Relaxed point defects in Sr5Sn2N6 (C2/c)

Each is one defect in a periodic cell, named by the atoms that it adds and removes. Nearby atoms may have rearranged, and its site needn't be the most stable one. Unless it was free, the lattice is the bulk crystal's, which may come from another functional.

N in place of one Sr atom (N37Sn12Sr29, charge -2, atomic moments summing to 0.6 μB), loosely relaxed in r2SCAN:
78
Lattice="10.8347 0 -0.0125 5.4173 10.2491 -0.0062 -2.3846 0 13.5855" pbc="T T T"
Sr 11.284 8.279 -0.011
Sr 5.107 1.804 0.071
Sr 5.899 5.04 0.168
Sn 8.307 2.729 0.932
Sn 13.768 6.098 1.023
Sn 8.316 9.547 1.022
N 8.535 0.606 1.08
N 8.481 7.369 1.105
N 3.289 3.897 1.244
N 10.021 3.454 1.732
N 10.163 10.089 1.696
N 4.671 6.549 1.948
N 6.641 3.213 2.054
N 12.073 6.624 2.08
N 6.763 10.184 2.204
Sr 12.032 4.112 2.916
Sr 6.516 7.703 2.917
Sr 6.655 0.739 2.959
Sr 10.205 7.706 3.305
Sr 10.233 0.932 3.352
Sr 4.834 4.293 3.425
Sr 3.096 0.81 3.837
Sr 8.469 4.213 3.76
Sr 13.88 7.544 3.839
N 8.423 6.688 4.707
N 13.845 10.047 4.7
N 3.026 3.24 4.81
N 10.391 3.308 5.049
N 10.395 10.139 5.114
N 4.939 6.789 5.197
N 6.486 3.977 5.703
N 1.119 0.521 5.802
Sn 1.339 2.688 5.829
Sn 6.762 6.139 5.773
N 11.93 7.318 5.798
Sn 12.194 9.484 5.798
Sr 9.146 8.396 6.727
Sr 9.177 1.47 6.755
Sr 4.659 1.817 6.796
Sr 3.769 4.951 6.811
Sr 10.124 5.229 6.751
Sr 4.676 8.64 6.886
Sn 7.075 4.051 7.731
N 7.351 6.219 7.813
Sn 12.527 7.458 7.839
N 12.756 9.631 7.832
Sn 1.629 0.655 7.857
N 1.827 2.832 7.895
N 8.889 3.377 8.317
N 3.458 0.039 8.498
N 3.507 6.842 8.524
N 5.398 3.48 8.8
N -0.037 0.106 8.93
N 10.876 6.935 8.919
Sr 10.79 9.401 9.745
Sr -0.093 2.642 9.77
Sr 5.384 5.926 9.837
Sr 8.881 6.03 10.008
Sr 3.614 2.435 10.246
Sr 3.613 9.132 10.325
Sr 7.137 2.436 10.492
Sr 7.208 9.483 10.718
Sr 1.718 5.943 10.817
N 8.855 3.974 11.271
N 7.177 0.057 11.406
N 1.761 3.373 11.573
N 7.246 7.056 11.583
N 3.891 6.613 11.793
N 9.221 10.172 11.914
N 9.125 2.959 12.121
N 5.304 2.712 12.485
Sn 5.612 0.523 12.628
N 10.653 5.87 12.648
Sn 5.517 7.466 12.648
N 5.349 9.626 12.569
Sn 0.218 3.751 12.868
Sr 8.73 0.803 13.488
Sr 8.028 5.171 13.453

N in place of one Sr atom (N37Sn12Sr29, charge -4, atomic moments summing to 0.7 μB), loosely relaxed in r2SCAN:
78
Lattice="10.8347 0 -0.0125 5.4173 10.2491 -0.0062 -2.3846 0 13.5855" pbc="T T T"
Sr 4.61 1.737 0.049
Sr 5.697 5.038 0.025
Sr 5.126 9.11 0.097
N 3.15 4.104 0.821
Sn 13.722 6.259 0.864
N 8.582 0.467 1.043
Sn 8.263 2.638 1.109
Sn 8.233 9.418 1.1
N 8.417 7.203 1.16
N 6.233 3.015 1.398
N 10.136 3.432 1.518
N 4.673 6.934 1.59
N 10.024 10.027 1.802
N 12.136 6.746 2.099
N 6.648 9.952 2.265
Sr 12.242 4.065 2.638
Sr 6.704 0.549 2.823
Sr 6.537 7.576 3.032
Sr 10.187 1.084 3.076
Sr 9.045 4.789 3.249
N 7.732 2.717 3.376
Sr 10.357 7.853 3.457
Sr 5.351 3.883 3.624
Sr 13.981 7.531 3.792
Sr 3.092 0.658 3.914
N 3.143 3.179 4.604
N 13.98 10 4.713
N 10.601 3.559 4.826
N 8.515 6.811 4.855
N 5.077 6.896 5.174
N 10.5 10.212 5.17
Sr 8.519 2.301 5.691
Sn 1.423 2.722 5.682
N 12.034 7.373 5.717
N 1.268 0.546 5.797
Sn 12.307 9.553 5.818
Sn 6.842 6.186 5.896
N 6.348 4.056 5.996
Sr 4.757 9.113 6.623
Sr 3.798 5.059 6.663
Sr 10.231 5.314 6.667
Sr 9.249 8.424 6.869
Sr 4.717 1.859 6.974
N 2.043 2.903 7.703
Sn 1.761 0.745 7.843
Sn 12.568 7.491 7.768
Sn 7.156 4.143 7.931
N 7.427 6.299 7.934
N 12.675 9.63 7.901
N 9.027 3.416 8.013
N 3.492 6.828 8.522
N 3.553 0.088 8.557
N 10.886 6.906 8.782
N 0.167 0.119 8.983
N 5.603 3.466 9.071
Sr 0.029 2.721 9.485
Sr 5.433 6.02 9.767
Sr 10.805 9.305 9.836
Sr 9.079 5.934 10.114
Sr 3.706 9.176 10.158
Sr 7.507 2.204 10.469
Sr 3.808 2.472 10.461
Sr 1.893 6.045 10.614
Sr 7.275 9.481 10.708
N 9.289 3.633 11.334
N 1.831 3.574 11.428
N 12.597 10.075 11.418
N 7.302 6.943 11.533
N 3.919 6.759 11.762
N 3.786 0.095 11.98
N 5.84 2.767 12.445
Sn 0.094 4.12 12.432
N 10.756 6.331 12.412
Sn 5.668 0.634 12.605
N 5.471 9.507 12.625
Sn 5.628 7.377 12.655
Sr 7.627 4.602 12.976
Sr 8.85 8.13 13.502

N in place of one Sn atom (N37Sn11Sr30, charge +1), loosely relaxed in r2SCAN:
78
Lattice="10.8347 0 -0.0125 5.4173 10.2491 -0.0062 -2.3846 0 13.5855" pbc="T T T"
Sr 11.328 1.544 -0.01
Sr 5.987 5.036 0.017
Sr 4.952 8.731 0.034
Sr 4.919 1.907 0.065
Sr 10.32 5.308 0.062
N 8.551 0.542 1.02
Sn 8.308 2.702 1.037
N 3.183 3.96 1.034
Sn 13.726 6.157 0.966
N 8.581 7.424 0.99
Sn 8.304 9.599 0.996
N 4.703 6.77 1.663
N 10.102 10.224 1.685
N 10.097 3.343 1.777
N 12.061 6.637 2.068
N 6.634 10.072 2.08
N 6.677 3.277 2.16
Sr 12.077 4.154 2.879
Sr 6.645 7.569 2.95
Sr 6.613 0.75 2.971
Sr 10.228 7.723 3.328
Sr 4.806 4.308 3.383
Sr 10.38 0.831 3.548
Sr 13.911 7.625 3.793
Sr 2.954 0.754 3.943
Sr 8.566 4.002 3.925
N 8.51 6.457 4.661
N 13.87 10.114 4.739
N 2.638 3.204 4.984
N 4.945 6.539 4.965
N 11.104 3.161 5.097
N 10.379 10.148 5.053
N 1.476 3.149 5.69
Sn 6.774 5.977 5.665
Sn 12.172 9.497 5.746
N 6.801 9.984 5.709
N 6.605 3.803 5.763
N 12.104 7.314 5.761
Sr 8.821 8.484 6.642
Sr 3.654 5.034 6.829
Sr 10.379 5.205 6.827
Sr 4.903 8.514 6.76
Sr 4.796 1.822 6.862
Sr 8.95 1.41 7.019
N 1.595 3.083 7.083
Sn 1.556 0.801 7.46
N 7.045 6.357 7.719
Sn 7.049 4.177 7.816
Sn 12.489 7.598 7.826
N 12.592 9.786 7.814
N 3.307 0.399 8.495
N 8.874 3.591 8.485
N 3.443 6.954 8.548
N -0.094 0.371 8.687
N 5.395 3.582 8.887
N 10.831 6.984 8.868
Sr -0.029 2.733 9.708
Sr 10.691 9.538 9.679
Sr 5.366 6.079 9.774
Sr 9.06 5.933 10.228
Sr 3.617 9.375 10.158
Sr 3.73 2.495 10.378
Sr 7.215 9.656 10.529
Sr 7.269 2.664 10.639
Sr 1.834 6.159 10.687
N 7.202 0.163 11.445
N 1.81 3.629 11.431
N 7.265 7.121 11.446
N 3.759 0.125 11.856
N 9.205 3.464 11.88
N 3.798 6.951 11.907
N 10.701 6.267 12.542
Sn 5.606 7.621 12.542
N 5.313 9.788 12.539
Sn 5.579 0.689 12.581
N 5.349 2.888 12.589
Sn 0.169 4.107 12.582
Sr 8.913 8.41 13.485

N in place of one Sn atom (N37Sn11Sr30, charge +3), loosely relaxed in r2SCAN:
78
Lattice="10.8347 0 -0.0125 5.4173 10.2491 -0.0062 -2.3846 0 13.5855" pbc="T T T"
Sr 4.898 1.91 0.046
Sr 5.979 5.019 -0.007
Sr 10.315 5.301 0.038
Sr 4.957 8.712 0.006
Sn 8.302 2.748 1.018
N 3.177 3.973 1.036
Sn 13.732 6.168 0.964
N 8.589 7.432 1.001
Sn 8.3 9.603 0.997
N 8.559 0.581 1.057
N 4.717 6.764 1.662
N 10.098 10.231 1.681
N 10.102 3.335 1.783
N 6.678 3.321 2.137
N 12.071 6.641 2.065
N 6.627 10.051 2.078
Sr 12.081 4.155 2.846
Sr 6.663 7.555 2.934
Sr 6.575 0.801 2.971
Sr 10.198 0.833 3.241
Sr 4.8 4.319 3.327
Sr 10.219 7.715 3.304
Sr 13.921 7.632 3.786
Sr 8.57 3.999 3.917
Sr 2.872 0.723 3.988
N 8.568 6.43 4.718
N 13.849 10.143 4.7
N 4.958 6.504 4.933
N 2.582 3.191 5.036
N 10.355 10.091 5.001
N 11.073 3.115 5.102
Sn 6.792 5.948 5.636
N 1.424 3.119 5.703
Sn 12.176 9.482 5.696
N 6.639 3.778 5.776
N 12.163 7.305 5.779
N 6.922 9.899 5.816
Sr 8.897 8.419 6.67
Sr 3.677 5.057 6.818
Sr 10.391 5.241 6.811
Sr 5.014 8.455 6.814
Sr 4.961 1.723 6.943
Sr 8.977 1.418 6.961
N 1.477 3.061 7.071
Sn 1.587 0.752 7.53
N 6.919 6.384 7.69
Sn 7.049 4.2 7.827
Sn 12.483 7.659 7.837
N 12.443 9.865 7.769
N 8.893 3.645 8.468
N 3.331 0.464 8.576
N 3.45 7.035 8.564
N -0.101 0.361 8.683
N 10.818 7.003 8.849
N 5.402 3.583 8.892
Sr -0.039 2.74 9.712
Sr 10.688 9.525 9.749
Sr 5.362 6.071 9.802
Sr 3.639 9.387 10.188
Sr 9.075 5.933 10.257
Sr 3.733 2.51 10.391
Sr 7.26 2.668 10.631
Sr 7.215 9.664 10.587
Sr 1.819 6.169 10.683
N 1.806 3.637 11.436
N 7.213 0.164 11.483
N 7.261 7.109 11.46
N 3.764 0.126 11.902
N 9.208 3.479 11.862
N 3.793 6.96 11.905
N 10.717 6.282 12.539
N 5.308 9.781 12.542
Sn 5.585 0.697 12.614
N 5.363 2.897 12.577
Sn 0.169 4.116 12.585
Sn 5.607 7.61 12.56
Sr 8.973 1.529 13.493
Sr 8.927 8.394 13.509

N in place of one Sn atom (N37Sn11Sr30, charge -1), loosely relaxed in r2SCAN:
78
Lattice="10.8347 0 -0.0125 5.4173 10.2491 -0.0062 -2.3846 0 13.5855" pbc="T T T"
Sr 4.942 8.87 0.063
Sr 11.239 1.715 0.239
Sn 13.704 6.322 0.919
N 8.601 7.491 0.948
N 8.546 0.661 0.964
Sn 8.265 2.812 1.02
Sn 8.28 9.661 0.975
N 3.024 4.132 1.123
N 4.711 6.849 1.593
N 4.661 0.042 1.677
N 10.041 3.551 1.699
N 12.101 6.949 2.036
N 6.624 3.31 2.144
N 6.612 10.086 2.078
Sr 6.656 0.776 2.942
Sr 11.935 4.521 2.859
Sr 6.68 7.52 2.886
Sr 4.693 4.317 3.289
Sr 10.207 7.805 3.381
Sr 14.004 7.669 3.82
Sr -0.209 0.752 3.944
Sr 3.009 0.811 3.98
Sr 8.608 3.957 3.966
N 8.443 6.465 4.558
N 1.396 2.71 4.715
N 2.546 3.395 4.705
N 13.897 10.15 4.757
N 11.039 3.243 4.925
N 4.957 6.457 4.93
N 10.408 10.086 5.01
Sn 6.78 5.902 5.624
N 12.184 7.323 5.728
Sn 12.208 9.456 5.699
N 6.687 3.738 5.796
N 6.821 9.995 5.821
Sr 8.844 8.408 6.689
Sr 3.602 4.833 6.815
Sr 5.112 8.344 6.94
Sr 5.056 1.556 7.037
Sr 8.982 1.245 7.133
Sr 10.802 4.735 7.058
Sn 1.621 0.925 7.559
N 6.947 6.33 7.701
Sn 7.116 4.148 7.821
Sn 12.486 7.578 7.8
N 12.443 9.814 7.789
N 1.735 3.017 8.028
N 3.389 0.189 8.492
N 8.927 3.517 8.526
N 3.424 6.883 8.527
N -0.069 0.19 8.769
N 5.458 3.52 8.888
N 10.863 6.931 8.878
Sr 5.331 5.984 9.797
Sr 10.692 9.43 9.775
Sr -0.052 2.518 9.91
Sr 3.489 2.52 10.054
Sr 9.066 5.9 10.196
Sr 3.616 9.325 10.265
Sr 7.248 9.55 10.457
Sr 1.822 6.078 10.637
Sr 7.24 2.669 10.663
N 7.147 0.183 11.431
N 7.199 7.047 11.4
N 1.799 3.627 11.627
N 3.705 0.158 11.878
N 3.764 6.977 11.87
N 9.139 3.516 11.962
Sn 5.527 0.786 12.541
N 10.658 6.323 12.495
Sn 5.574 7.637 12.524
N 5.312 9.792 12.501
N 5.325 2.98 12.566
Sn 0.106 4.16 12.656
Sr 2.571 1.916 13.549
Sr 3.522 5.044 13.526
Sr 7.868 5.378 13.508
Sr 8.858 8.486 13.557

N in place of one Sn atom (N37Sn11Sr30, charge -3, atomic moments summing to 1.2 μB), loosely relaxed in r2SCAN:
78
Lattice="10.8347 0 -0.0125 5.4173 10.2491 -0.0062 -2.3846 0 13.5855" pbc="T T T"
Sr 4.967 1.882 0.023
Sr 11.298 1.604 0.136
Sr 10.365 5.328 0.077
N 8.553 0.543 0.921
Sn 8.323 2.704 1.003
Sn 13.658 6.138 1.045
N 8.494 7.469 0.995
Sn 8.314 9.647 1.01
N 3.051 3.971 1.137
N 4.657 6.819 1.638
N 10.174 10.149 1.639
N 10.1 3.412 1.675
N 6.632 3.195 2.032
N 1.298 0.003 2.143
N 11.981 6.615 2.121
Sr 6.614 0.762 2.974
Sr 6.529 7.775 2.996
Sr 4.942 4.529 3.139
Sr 11.929 4.103 3.167
Sr 10.169 7.766 3.331
Sr 10.371 0.866 3.796
Sr 13.853 7.57 3.849
Sr 8.469 4.142 3.897
Sr 2.947 0.835 4.018
N 3.362 3.456 4.541
N 8.311 6.699 4.525
N 13.811 9.99 4.699
N 4.947 6.674 5.002
N 10.38 10.142 5.046
N 10.157 2.984 5.069
N 2.501 3.169 5.442
Sn 6.767 6.084 5.694
N 12.065 7.262 5.737
N 6.538 3.927 5.805
Sn 12.15 9.446 5.764
N 6.78 10.059 5.767
Sr 8.821 8.454 6.67
Sr 8.983 1.575 6.811
Sr 4.776 1.806 6.838
Sr 11.034 4.398 6.809
Sr 3.869 5.013 6.789
Sr 4.872 8.618 6.797
Sn 1.563 0.923 7.559
Sn 7.117 4.194 7.814
N 7.019 6.38 7.776
Sn 12.423 7.477 7.793
N 12.609 9.686 7.802
N 1.672 2.9 8.282
N 3.382 0.192 8.419
N 3.398 6.864 8.516
N 8.861 3.519 8.611
N -0.071 0.134 8.758
N 5.425 3.597 8.868
N 10.863 7.032 9.022
Sr 10.714 9.519 9.649
Sr 5.345 6.075 9.77
Sr -0.14 2.438 9.938
Sr 3.472 2.513 10.043
Sr 3.498 9.313 10.012
Sr 9.044 5.885 10.117
Sr 7.241 9.524 10.405
Sr 1.816 6.032 10.621
Sr 7.221 2.71 10.667
N 7.163 0.189 11.385
N 7.236 7.067 11.465
N 1.866 3.626 11.675
N 3.708 0.118 11.838
N 3.773 6.968 11.855
N 9.164 3.51 11.978
Sn 5.53 0.746 12.498
Sn 5.575 7.657 12.538
N 5.326 2.926 12.561
N 10.712 6.304 12.596
N 5.313 9.811 12.552
Sn 0.147 4.122 12.664
Sr 3.604 4.974 13.434
Sr 8.905 8.42 13.458
Sr 2.477 8.717 13.502

N in place of one Sn atom (N37Sn11Sr30, charge -5), loosely relaxed in r2SCAN:
78
Lattice="10.8347 0 -0.0125 5.4173 10.2491 -0.0062 -2.3846 0 13.5855" pbc="T T T"
Sr 11.36 1.634 0.097
Sr 10.428 5.335 0.114
N 8.668 0.586 0.926
Sn 8.337 2.743 0.975
Sn 13.673 6.151 1.041
N 8.517 7.494 1.022
N 3.048 3.995 1.102
Sn 8.333 9.681 1.07
N 4.666 6.865 1.641
N 10.244 10.147 1.556
N 10.127 3.401 1.687
N 6.666 3.264 2.012
N 11.99 6.644 2.108
N 1.273 0.011 2.164
Sr 6.412 0.92 3.097
Sr 6.544 7.798 3.063
Sr 12.065 4.068 3.23
Sr 4.917 4.507 3.206
Sr 10.178 7.814 3.331
Sr 10.085 0.949 3.4
Sr 13.854 7.593 3.833
Sr 8.52 4.201 3.857
Sr 2.712 0.946 4.233
N 8.36 6.708 4.546
N 3.398 3.478 4.587
N 13.705 10.044 4.631
N 10.171 2.889 4.98
N 5.008 6.744 4.994
N 10.315 10.112 5.052
N 2.582 3.138 5.638
Sn 6.807 6.11 5.721
N 12.12 7.253 5.719
N 6.601 3.943 5.768
Sn 12.108 9.451 5.768
N 6.781 9.872 5.892
Sr 3.843 5.054 6.624
Sr 8.978 1.568 6.699
Sr 4.659 1.968 6.673
Sr 11.232 4.192 6.737
Sr 8.83 8.463 6.686
Sr 4.831 8.621 6.806
Sn 1.556 0.85 7.603
Sn 7.102 4.151 7.797
N 7.08 6.339 7.817
Sn 12.421 7.443 7.783
N 12.672 9.627 7.787
N 1.548 2.775 8.417
N 3.386 0.178 8.462
N 3.376 6.824 8.546
N 8.813 3.424 8.609
N -0.066 0.018 8.826
N 5.407 3.586 8.856
N 10.85 7.072 9.029
Sr 10.753 9.571 9.615
Sr 5.331 6.051 9.753
Sr -0.234 2.341 9.962
Sr 3.448 2.499 10.004
Sr 9.02 5.862 10.04
Sr 3.474 9.251 9.991
Sr 7.262 9.495 10.408
Sr 1.806 6.048 10.632
Sr 7.181 2.727 10.663
N 7.201 0.22 11.389
N 7.243 7.05 11.481
N 1.89 3.656 11.673
N 3.743 0.092 11.844
N 3.784 6.976 11.877
N 9.144 3.54 11.968
Sn 5.56 0.728 12.517
N 5.288 2.898 12.548
Sn 0.151 4.144 12.634
N 10.717 6.324 12.586
Sn 5.592 7.662 12.564
N 5.311 9.822 12.609
Sr 2.608 1.885 13.544
Sr 3.573 5.003 13.495
Sr 8.922 8.418 13.463
Sr 2.536 8.742 13.516

N in place of one Sn atom (N37Sn11Sr30, charge +2, atomic moments summing to 0.7 μB), loosely relaxed in r2SCAN:
78
Lattice="10.8347 0 -0.0125 5.4173 10.2491 -0.0062 -2.3846 0 13.5855" pbc="T T T"
Sr 10.317 5.306 0.038
Sr 4.976 8.701 0.006
Sr 4.914 1.903 0.061
Sn 8.302 2.739 1.026
N 3.167 3.971 1.041
Sn 13.729 6.174 0.959
N 8.587 7.425 1
Sn 8.305 9.602 1.003
N 8.568 0.575 1.057
N 4.713 6.759 1.662
N 10.108 10.222 1.668
N 10.096 3.339 1.796
N 6.67 3.318 2.135
N 12.063 6.629 2.065
N 6.628 10.053 2.079
Sr 12.069 4.166 2.835
Sr 6.649 7.569 2.947
Sr 6.544 0.804 2.996
Sr 10.182 0.812 3.238
Sr 4.803 4.356 3.301
Sr 10.217 7.723 3.299
Sr 13.915 7.62 3.79
Sr 8.548 4.004 3.911
Sr 2.877 0.718 4.001
N 8.55 6.438 4.696
N 13.849 10.118 4.703
N 4.951 6.512 4.951
N 10.362 10.121 5.025
N 11.035 3.141 5.128
N 2.551 3.2 5.059
Sn 6.786 5.962 5.648
N 1.391 3.143 5.707
Sn 12.168 9.475 5.701
N 6.638 3.787 5.775
N 12.122 7.301 5.774
N 6.889 9.886 5.792
Sr 8.896 8.449 6.633
Sr 3.729 5.073 6.827
Sr 10.32 5.315 6.817
Sr 4.977 8.469 6.782
Sr 8.985 1.406 6.96
Sr 5.004 1.71 6.954
N 1.423 3.081 7.066
Sn 1.586 0.692 7.515
N 6.979 6.369 7.7
Sn 7.068 4.194 7.826
Sn 12.489 7.646 7.831
N 12.471 9.858 7.776
N 8.904 3.617 8.471
N 3.446 6.999 8.549
N 3.334 0.482 8.566
N -0.099 0.36 8.691
N 5.419 3.585 8.9
N 10.822 7.009 8.854
Sr -0.036 2.725 9.727
Sr 10.689 9.516 9.744
Sr 5.373 6.083 9.792
Sr 3.64 9.364 10.18
Sr 9.083 5.936 10.257
Sr 3.751 2.505 10.397
Sr 7.276 2.662 10.632
Sr 7.222 9.67 10.592
Sr 1.839 6.161 10.667
N 1.82 3.635 11.438
N 7.227 0.16 11.479
N 7.273 7.121 11.457
N 3.78 0.127 11.894
N 9.22 3.468 11.866
N 3.803 6.954 11.901
N 10.714 6.276 12.534
N 5.312 9.784 12.542
Sn 5.6 0.691 12.611
N 5.377 2.893 12.582
Sn 0.178 4.116 12.583
Sn 5.613 7.61 12.555
Sr 8.974 1.519 13.497
Sr 8.918 8.411 13.516
Sr 3.595 5.023 13.566

N in place of one Sn atom (N37Sn11Sr30, charge -2, atomic moments summing to 0.6 μB), loosely relaxed in r2SCAN:
78
Lattice="10.8347 0 -0.0125 5.4173 10.2491 -0.0062 -2.3846 0 13.5855" pbc="T T T"
Sr 4.952 1.887 0.015
Sr 10.339 5.337 -0.01
Sr 11.281 1.613 0.106
N 8.532 0.562 0.948
Sn 8.28 2.724 0.98
Sn 13.648 6.152 1.034
N 8.501 7.477 1
Sn 8.29 9.655 1.004
N 3.026 3.975 1.143
N 10.056 3.443 1.611
N 4.658 6.782 1.646
N 10.138 10.177 1.642
N 6.599 3.224 2.032
N 11.979 6.675 2.096
N 6.672 10.214 2.121
Sr 6.601 0.759 2.958
Sr 6.541 7.717 2.978
Sr 11.827 4.179 3.063
Sr 4.868 4.48 3.186
Sr 10.135 7.772 3.304
Sr 10.352 0.86 3.704
Sr 8.445 4.108 3.886
Sr 13.859 7.55 3.86
Sr 2.935 0.812 4.042
N 8.317 6.64 4.531
N 3.112 3.491 4.62
N 13.831 10.003 4.7
N 10.304 3.064 4.965
N 4.923 6.616 5.006
N 10.379 10.113 5.026
N 2.204 3.153 5.39
Sn 6.744 6.037 5.678
Sn 12.16 9.424 5.727
N 6.529 3.873 5.796
N 12.077 7.26 5.777
N 6.798 10.069 5.788
Sr 8.844 8.41 6.676
Sr 9.115 1.51 6.816
Sr 10.948 4.565 6.804
Sr 4.963 8.555 6.829
Sr 3.816 4.919 6.923
Sr 5.046 1.586 7.037
Sn 1.644 0.944 7.556
Sn 7.14 4.179 7.8
N 7.011 6.363 7.757
Sn 12.458 7.542 7.824
N 12.473 9.783 7.786
N 1.835 2.998 8.139
N 3.405 0.173 8.471
N 8.929 3.533 8.519
N 3.439 6.935 8.542
N -0.052 0.242 8.745
N 5.48 3.579 8.896
N 10.881 6.982 8.99
Sr 10.695 9.431 9.748
Sr 5.37 6.056 9.8
Sr -0.043 2.554 9.867
Sr 3.532 2.523 10.095
Sr 9.042 5.885 10.115
Sr 3.57 9.36 10.101
Sr 7.232 9.559 10.446
Sr 7.26 2.668 10.638
Sr 1.828 6.063 10.648
N 7.17 0.163 11.421
N 7.23 7.071 11.454
N 1.85 3.627 11.65
N 3.711 0.109 11.858
N 9.177 3.503 11.927
N 3.777 6.969 11.877
Sn 5.532 0.737 12.517
N 5.321 2.915 12.528
Sn 5.578 7.65 12.549
N 5.298 9.804 12.539
N 10.704 6.296 12.585
Sn 0.14 4.121 12.658
Sr 3.577 4.999 13.476
Sr 8.895 8.431 13.497
Sr 2.49 8.726 13.545

N in place of one Sn atom (N37Sn11Sr30, charge -4, atomic moments summing to 0.6 μB), loosely relaxed in r2SCAN:
78
Lattice="10.8347 0 -0.0125 5.4173 10.2491 -0.0062 -2.3846 0 13.5855" pbc="T T T"
Sr 4.991 1.898 0.001
Sr 10.398 5.326 0.116
Sr 11.34 1.634 0.175
N 8.588 0.529 0.904
Sn 8.355 2.692 1.014
N 8.504 7.466 0.995
Sn 8.327 9.651 1.017
N 3.059 3.959 1.12
Sn 13.671 6.12 1.06
N 4.667 6.826 1.644
N 10.211 10.137 1.579
N 10.129 3.404 1.704
N 6.665 3.186 2.035
N 11.989 6.61 2.125
N 1.312 0.008 2.153
Sr 6.589 0.767 2.979
Sr 6.528 7.786 3.044
Sr 4.957 4.479 3.21
Sr 11.988 4.103 3.266
Sr 10.155 7.774 3.287
Sr 10.364 0.856 3.805
Sr 13.868 7.571 3.824
Sr 8.479 4.144 3.9
Sr 2.925 0.902 4.069
N 8.327 6.689 4.535
N 3.376 3.443 4.557
N 13.784 9.99 4.678
N 4.976 6.721 5.005
N 10.362 10.063 5.03
N 10.143 2.953 5.088
N 2.512 3.081 5.521
Sn 6.774 6.098 5.719
N 6.537 3.939 5.786
N 12.188 7.199 5.766
Sn 12.144 9.412 5.757
N 6.724 10 5.76
Sr 3.706 5.084 6.636
Sr 8.777 8.495 6.65
Sr 4.699 1.931 6.678
Sr 8.958 1.55 6.835
Sr 11.04 4.364 6.814
Sr 4.821 8.632 6.8
Sn 1.542 0.95 7.509
Sn 7.09 4.161 7.806
N 7.069 6.352 7.807
Sn 12.43 7.478 7.828
N 12.661 9.661 7.78
N 1.591 2.892 8.328
N 3.355 0.216 8.383
N 8.832 3.491 8.62
N 3.394 6.86 8.558
N -0.084 0.125 8.756
N 5.413 3.569 8.865
N 10.851 7.081 9.047
Sr 10.729 9.598 9.584
Sr 5.325 6.039 9.756
Sr -0.175 2.405 9.96
Sr 3.438 2.519 9.989
Sr 3.509 9.297 10.029
Sr 9.005 5.895 10.051
Sr 7.249 9.528 10.356
Sr 7.215 2.728 10.681
Sr 1.807 6.056 10.653
N 7.168 0.203 11.36
N 7.246 7.08 11.456
N 1.877 3.642 11.674
N 3.721 0.128 11.805
N 3.782 6.964 11.876
N 9.161 3.519 11.994
Sn 5.541 0.749 12.487
Sn 5.589 7.66 12.535
N 5.342 2.924 12.578
N 10.718 6.312 12.613
N 5.301 9.812 12.562
Sn 0.153 4.134 12.652
Sr 8.927 8.417 13.411
Sr 3.614 4.997 13.49
Sr 2.495 8.736 13.524

Sr in place of one N atom (N35Sn12Sr31, charge +1), loosely relaxed in r2SCAN:
78
Lattice="10.8347 0 -0.0125 5.4173 10.2491 -0.0062 -2.3846 0 13.5855" pbc="T T T"
Sr 5.834 4.851 -0.001
Sr 10.341 5.235 0.043
Sr 11.301 8.332 -0.007
Sn 13.652 6.029 1.044
Sn 8.314 9.557 1.036
N 8.588 0.608 1.087
Sn 8.24 2.787 1.074
N 2.923 3.842 1.078
N 8.594 7.413 1.069
N 4.714 0.06 1.534
N 4.636 6.675 1.679
N 10.029 3.43 1.789
N 12.052 6.779 2.069
N 6.596 3.315 2.203
N 6.831 10.173 2.344
Sr 3.274 1.969 2.752
Sr 6.603 7.478 2.765
Sr 6.583 0.803 2.944
Sr 11.817 4.495 3.206
Sr 10.152 1.08 3.255
Sr 10.314 7.828 3.447
Sr 4.987 4.649 3.614
Sr 13.932 7.718 3.814
Sr 8.475 4.247 3.993
N 2.982 3.754 4.66
N 8.34 7.038 4.714
Sr 7.918 9.685 4.67
N 13.818 10.199 4.727
N 10.336 10.199 4.993
N 10.412 3.247 5.132
N 5.014 6.948 5.112
Sn 1.519 2.475 5.524
N 6.549 4.18 5.747
N 12.009 7.415 5.741
Sn 12.146 9.576 5.775
Sn 6.795 6.348 5.876
Sr 9.084 1.538 6.799
Sr 4.66 1.749 6.792
Sr 3.78 4.994 6.763
Sr 4.55 8.592 7.019
Sr 10.711 4.704 7.134
Sr 9.25 8.018 7.17
Sn 1.6 0.425 7.687
N 1.72 2.754 7.703
Sn 7.112 4.17 7.771
Sn 12.471 7.531 7.812
N 12.7 9.695 7.827
N 7.278 6.339 7.943
N 8.87 3.448 8.525
N 3.468 0.082 8.577
N 3.4 6.839 8.566
N 5.407 3.548 8.788
N 10.837 6.941 8.923
N -0.001 0.034 8.999
Sr -0.109 2.408 9.84
Sr 5.36 5.988 9.81
Sr 10.841 9.503 9.816
Sr 3.45 2.465 9.87
Sr 9.035 5.819 10.269
Sr 3.621 9.269 10.308
Sr 7.164 2.641 10.613
Sr 1.822 5.979 10.645
Sr 7.291 9.375 10.583
N 1.741 3.467 11.467
N 7.25 0.182 11.564
N 7.202 6.932 11.551
N 9.119 3.422 11.896
N 3.744 6.826 11.949
N 9.259 10.207 11.876
Sn 5.588 0.698 12.65
N 5.237 2.845 12.627
Sn 0.103 4.018 12.591
N 10.775 6.19 12.575
Sn 5.549 7.49 12.637
N 5.193 9.651 12.632
Sr 2.648 1.74 13.248
Sr 8.868 1.483 13.528
Sr 2.418 8.533 13.484
